Relaxed structures from a DFT study of the etch step (*O)3Si(OH) + H2O(g) + H2O(g) → (*O)2Si(OH)2 + *OH + H2O(g) (H2O breaking the Si-O back bond, with a second H2O as the proton's relay) on amorphous SiO2 with 4.1 OH per nm²

They can include metastable forms, forms that only their symmetry keeps from distorting, and reference structures, such as a clean host or a free molecule. Many lattices were held, and may come from another functional. Learned potentials proposed many of the starting structures, and made any amorphous part.

A slab (14 H, 61 O and 29 Si atoms), relaxed in r2SCAN+rVV10 with the first 34 atoms held:
104
Lattice="12.0481 0 0 -0.1842 12.0409 0 0 0 25" pbc="T T F"
H 6.495 8.504 6
H 1.397 2.37 6.221
H 5.891 4.253 6.189
H 11.44 11.547 6.235
O 0.269 11.591 6.618
O 0.771 2.226 6.933
O 8.161 3.645 7.092
H 10.633 4.226 7.212
Si 6.606 3.958 7.436
Si 6.571 8.685 7.449
Si 0.771 0.764 7.654
O 7.192 10.182 7.744
H 2.94 4.14 7.884
Si 9.444 3.98 8.027
O 5.941 2.668 8.148
O 7.549 7.546 8.092
O 5.076 8.57 8.086
O 2.237 0.405 8.21
O 6.488 5.182 8.481
O 9.145 0.083 8.704
O 11.695 0.874 8.784
O 9.067 5.368 8.81
O 3.884 10.753 8.875
O 9.703 2.679 8.951
Si 7.654 6.183 8.968
Si 7.948 10.878 9.001
Si 3.326 0.06 9.347
Si 10.2 1.178 9.301
Si 4.285 9.267 9.312
O 8.806 9.659 9.647
O 2.968 8.441 9.835
O 6.863 11.426 10.101
O 5.329 9.28 10.562
O 2.308 11.819 10.685
Si 2.994 4.284 9.336
O 2.933 5.875 9.498
O 4.46 1.169 9.653
Si 5.35 2.518 9.656
O 4.379 3.759 9.981
O 1.805 3.55 10.158
O 7.358 6.443 10.541
Si 2.915 7.028 10.595
O 6.524 2.606 10.77
O 10.287 1.032 10.9
Si 9.17 9.501 11.219
O 1.541 6.953 11.413
O 11.687 3.175 11.453
O 4.259 6.984 11.511
O 10.621 10.1 11.509
O 9.01 3.154 11.735
Si 1.239 3.272 11.654
O 9.081 7.963 11.716
Si 7.056 11.48 11.722
Si 10.402 2.315 11.889
Si 5.033 8.368 11.903
Si 7.57 2.432 11.99
Si 7.734 7.069 11.979
Si 1.978 0.259 12.141
O 7.903 0.853 12.097
O 8.093 10.31 12.102
O 1.923 1.899 12.234
H 10.802 6.743 12.213
O 11.329 5.946 12.378
O 0.296 11.788 12.409
O 6.475 7.96 12.523
O 1.487 4.579 12.623
Si 0.88 6.103 12.617
O 5.786 11.319 12.716
O 4.005 9.151 12.864
Si 11.306 10.658 12.861
O 8.118 5.998 13.11
O 2.715 11.525 13.228
O 10.688 1.842 13.392
O 7.033 2.864 13.449
O -0.059 9.336 13.49
H 10.54 4.565 13.76
O 1.19 6.98 13.949
Si 3.317 10.178 13.917
O 10.244 11.324 13.915
Si 5.848 11.375 14.38
Si 10.173 0.801 14.514
O 9.879 4.521 14.464
Si 8.953 5.848 14.498
Si 0.853 8.47 14.516
O 9.839 7.196 14.732
O 2.203 9.336 14.746
Si 7.243 2.005 14.839
H 7.293 9.683 14.774
O 6.096 0.858 14.884
O 8.655 1.189 14.86
O 7.155 10.618 14.948
O 4.482 10.684 14.909
H 9.775 10.154 15.492
O 7.89 5.656 15.725
O 11.102 0.833 15.837
O -0.032 8.269 15.856
H 7.294 3.925 15.976
Si 10.403 8.051 16.001
O 7.092 2.98 16.098
O 9.628 9.455 16.144
H 10.944 1.535 16.473
H 8.238 5.958 16.576
O 10.033 7.131 17.296
H 10.196 7.491 18.171

A slab (14 H, 61 O and 29 Si atoms), relaxed in r2SCAN+rVV10 with the first 34 atoms held:
104
Lattice="12.0481 0 0 -0.1842 12.0409 0 0 0 25" pbc="T T F"
H 6.495 8.504 6
H 1.397 2.37 6.221
H 5.891 4.253 6.189
H 11.44 11.547 6.235
O 0.269 11.591 6.618
O 0.771 2.226 6.933
O 8.161 3.645 7.092
H 10.633 4.226 7.212
Si 6.606 3.958 7.436
Si 6.571 8.685 7.449
Si 0.771 0.764 7.654
O 7.192 10.182 7.744
H 2.94 4.14 7.884
Si 9.444 3.98 8.027
O 5.941 2.668 8.148
O 7.549 7.546 8.092
O 5.076 8.57 8.086
O 2.237 0.405 8.21
O 6.488 5.182 8.481
O 9.145 0.083 8.704
O 11.695 0.874 8.784
O 9.067 5.368 8.81
O 3.884 10.753 8.875
O 9.703 2.679 8.951
Si 7.654 6.183 8.968
Si 7.948 10.878 9.001
Si 3.326 0.06 9.347
Si 10.2 1.178 9.301
Si 4.285 9.267 9.312
O 8.806 9.659 9.647
O 2.968 8.441 9.835
O 6.863 11.426 10.101
O 5.329 9.28 10.562
O 2.308 11.819 10.685
Si 2.983 4.281 9.339
O 2.883 5.869 9.519
O 4.458 1.174 9.654
Si 5.347 2.525 9.66
O 4.381 3.773 9.973
O 1.813 3.513 10.155
O 7.368 6.416 10.55
Si 2.895 7.031 10.609
O 6.505 2.608 10.797
O 10.283 1.051 10.905
Si 9.197 9.499 11.208
O 11.697 3.165 11.458
O 1.546 6.978 11.465
O 4.262 6.975 11.496
O 10.66 10.078 11.472
Si 1.247 3.268 11.659
O 9.079 7.967 11.705
Si 7.074 11.472 11.712
O 8.994 3.164 11.752
Si 10.398 2.337 11.9
Si 5.025 8.361 11.89
Si 7.567 2.421 12.004
Si 7.731 7.083 11.968
O 7.912 0.844 12.083
O 8.137 10.327 12.104
Si 1.999 0.258 12.15
O 1.933 1.896 12.251
O 11.327 5.922 12.412
H 10.759 6.703 12.424
O 0.323 11.772 12.425
O 6.474 7.983 12.495
O 1.512 4.583 12.606
Si 0.865 6.094 12.644
O 5.821 11.288 12.723
O 3.991 9.145 12.841
Si 11.336 10.624 12.836
O 8.106 6.093 13.189
O 2.753 11.532 13.235
O 10.648 1.865 13.415
O 7.053 2.781 13.495
O -0.03 9.304 13.46
O 10.245 11.292 13.849
Si 3.326 10.164 13.911
O 1.179 6.957 13.994
Si 5.876 11.272 14.378
Si 10.215 0.74 14.491
Si 0.867 8.467 14.516
H 7.976 10.501 14.555
Si 8.415 6.506 14.735
O 2.215 9.333 14.743
O 9.826 7.342 14.804
O 6.141 0.738 14.931
O 8.67 1.025 14.86
Si 7.279 1.89 14.861
O 7.091 10.3 14.891
O 4.51 10.609 14.916
H 7.04 8.283 15.068
O 7.245 7.398 15.41
O 8.579 5.136 15.607
O 11.169 0.786 15.793
O 0.013 8.343 15.885
H 7.536 3.743 16.007
O 7.167 2.848 16.138
Si 10.505 7.982 16.143
H 11.072 1.516 16.407
H 9.151 5.287 16.376
O 9.778 9.352 16.614
H 8.823 9.324 16.733
O 10.355 6.772 17.243
H 10.608 6.95 18.152

A slab (14 H, 61 O and 29 Si atoms), relaxed in r2SCAN+rVV10 with the first 34 atoms held:
104
Lattice="12.0481 0 0 -0.1842 12.0409 0 0 0 25" pbc="T T F"
H 6.495 8.504 6
H 1.397 2.37 6.221
H 5.891 4.253 6.189
H 11.44 11.547 6.236
O 0.269 11.59 6.618
O 0.771 2.226 6.933
O 8.161 3.645 7.092
H 10.634 4.226 7.212
Si 6.606 3.958 7.436
Si 6.571 8.685 7.449
Si 0.771 0.764 7.654
O 7.192 10.182 7.744
H 2.94 4.14 7.884
Si 9.444 3.98 8.027
O 5.941 2.668 8.148
O 7.549 7.546 8.092
O 5.076 8.57 8.086
O 2.237 0.405 8.21
O 6.488 5.182 8.481
O 9.145 0.083 8.704
O 11.695 0.874 8.784
O 9.067 5.368 8.81
O 3.884 10.753 8.875
O 9.703 2.679 8.951
Si 7.654 6.183 8.968
Si 7.948 10.878 9
Si 3.326 0.06 9.346
Si 10.2 1.178 9.301
Si 4.285 9.267 9.312
O 8.806 9.659 9.647
O 2.968 8.441 9.835
O 6.863 11.426 10.101
O 5.329 9.28 10.562
O 2.308 11.819 10.685
Si 2.983 4.283 9.339
O 2.886 5.87 9.524
O 4.459 1.173 9.657
Si 5.347 2.525 9.659
O 4.379 3.77 9.976
O 1.809 3.519 10.155
O 7.38 6.406 10.557
Si 2.896 7.034 10.614
O 6.511 2.613 10.791
O 10.294 1.054 10.907
Si 9.206 9.489 11.199
O 10.682 10.06 11.419
O 11.701 3.169 11.479
O 1.542 6.98 11.466
O 4.258 6.98 11.506
Si 1.252 3.276 11.663
O 9.096 7.958 11.69
Si 7.087 11.46 11.719
O 9.004 3.16 11.769
Si 10.407 2.333 11.909
Si 5.029 8.365 11.893
Si 7.572 2.415 11.995
Si 7.742 7.086 11.975
Si 2.001 0.267 12.143
O 7.924 0.842 12.063
O 8.158 10.323 12.096
O 1.94 1.903 12.252
O 11.328 5.926 12.432
H 10.759 6.705 12.391
O 0.321 11.781 12.395
O 6.482 7.991 12.48
O 1.519 4.587 12.612
Si 0.868 6.097 12.649
O 3.999 9.158 12.842
Si 11.357 10.604 12.777
O 5.854 11.284 12.76
O 8.121 6.134 13.224
O 2.741 11.539 13.233
O 10.665 1.847 13.429
O 0.003 9.294 13.406
O 7.05 2.767 13.486
O 10.257 11.252 13.791
Si 3.324 10.174 13.906
O 1.192 6.953 14.002
Si 10.199 0.683 14.442
Si 5.878 11.277 14.419
Si 0.874 8.468 14.496
O 2.214 9.34 14.737
O 8.661 0.968 14.819
Si 7.297 1.885 14.85
Si 8.368 6.617 14.768
O 9.722 7.55 14.823
O 4.485 10.641 14.919
O 6.148 0.75 14.968
O 7.024 10.272 14.986
H 7.934 10.551 15.136
H 7.006 8.371 15.203
O 7.124 7.424 15.397
O 8.604 5.256 15.647
O 11.1 0.604 15.799
O -0.011 8.386 15.849
H 7.628 3.766 15.957
O 7.282 2.865 16.114
Si 10.436 8.264 16.099
H 10.394 10.509 16.309
H 11.016 1.31 16.444
O 9.817 9.74 16.402
H 9.027 5.466 16.493
O 10.107 7.257 17.343
H 10.072 7.632 18.226

A slab (14 H, 61 O and 29 Si atoms), relaxed in r2SCAN+rVV10 with the first 34 atoms held:
104
Lattice="12.0481 0 0 -0.1842 12.0409 0 0 0 25" pbc="T T F"
H 6.495 8.504 6
H 1.397 2.37 6.221
H 5.891 4.253 6.189
H 11.44 11.547 6.235
O 0.269 11.591 6.618
O 0.771 2.226 6.933
O 8.161 3.645 7.092
H 10.633 4.226 7.212
Si 6.606 3.958 7.436
Si 6.571 8.685 7.449
Si 0.771 0.764 7.654
O 7.192 10.182 7.744
H 2.94 4.14 7.884
Si 9.444 3.98 8.027
O 5.941 2.668 8.148
O 7.549 7.546 8.092
O 5.076 8.57 8.086
O 2.237 0.405 8.21
O 6.488 5.182 8.481
O 9.145 0.083 8.704
O 11.695 0.874 8.784
O 9.067 5.368 8.81
O 3.884 10.753 8.875
O 9.703 2.679 8.951
Si 7.654 6.183 8.968
Si 7.948 10.878 9.001
Si 3.326 0.06 9.347
Si 10.2 1.178 9.301
Si 4.285 9.267 9.312
O 8.806 9.659 9.647
O 2.968 8.441 9.835
O 6.863 11.426 10.101
O 5.329 9.28 10.562
O 2.308 11.819 10.685
Si 3 4.289 9.339
O 2.934 5.88 9.505
O 4.468 1.171 9.662
Si 5.36 2.523 9.667
O 4.39 3.765 9.983
O 1.82 3.542 10.168
O 7.318 6.413 10.539
Si 2.853 7.032 10.605
O 6.529 2.628 10.81
O 10.333 1.06 10.898
Si 9.21 9.46 11.218
O 1.447 6.877 11.387
O 11.71 3.262 11.517
O 4.168 7.014 11.567
O 10.7 9.946 11.555
Si 1.278 3.294 11.678
O 8.995 7.946 11.715
Si 7.109 11.476 11.699
O 9.054 3.154 11.8
Si 10.471 2.316 11.912
Si 4.966 8.403 11.903
Si 7.598 2.425 12.011
Si 7.637 7.091 11.969
O 7.941 0.856 12.065
O 8.196 10.366 12.095
Si 2.014 0.242 12.162
O 1.87 1.875 12.239
O 6.416 8.04 12.481
O 0.407 11.609 12.49
O 1.648 4.572 12.646
O 5.853 11.298 12.696
Si 1.071 6.115 12.771
O 3.948 9.239 12.818
Si 11.399 10.474 12.921
O 11.522 6.023 13.033
O 7.853 6.07 13.197
O 2.875 11.675 13.245
O 10.798 1.735 13.365
O 7.16 2.807 13.528
H 9.341 4.181 13.453
O 0.016 9.183 13.616
O 1.665 7.067 13.949
Si 3.396 10.285 13.921
O 10.312 11.192 13.925
O 9.912 4.246 14.235
Si 5.962 11.304 14.345
Si 10.726 5.645 14.402
Si 10.335 0.685 14.487
H 8.099 10.619 14.488
Si 1.091 8.46 14.609
O 8.783 0.985 14.823
Si 8.088 6.533 14.784
O 9.706 6.831 14.813
O 2.27 9.55 14.791
O 7.224 10.396 14.833
O 6.218 0.776 14.872
Si 7.413 1.861 14.856
O 4.618 10.642 14.911
H 7.223 8.675 15.019
O 7.188 7.74 15.287
O 11.762 5.44 15.647
H 8.329 4.572 15.728
O 11.297 0.931 15.762
H 0.023 4.551 15.843
O 7.708 5.311 15.774
O 0.443 8.166 16.048
O 7.43 2.729 16.205
H 6.869 3.511 16.275
H 0.229 7.246 16.255
H 11.334 0.268 16.455
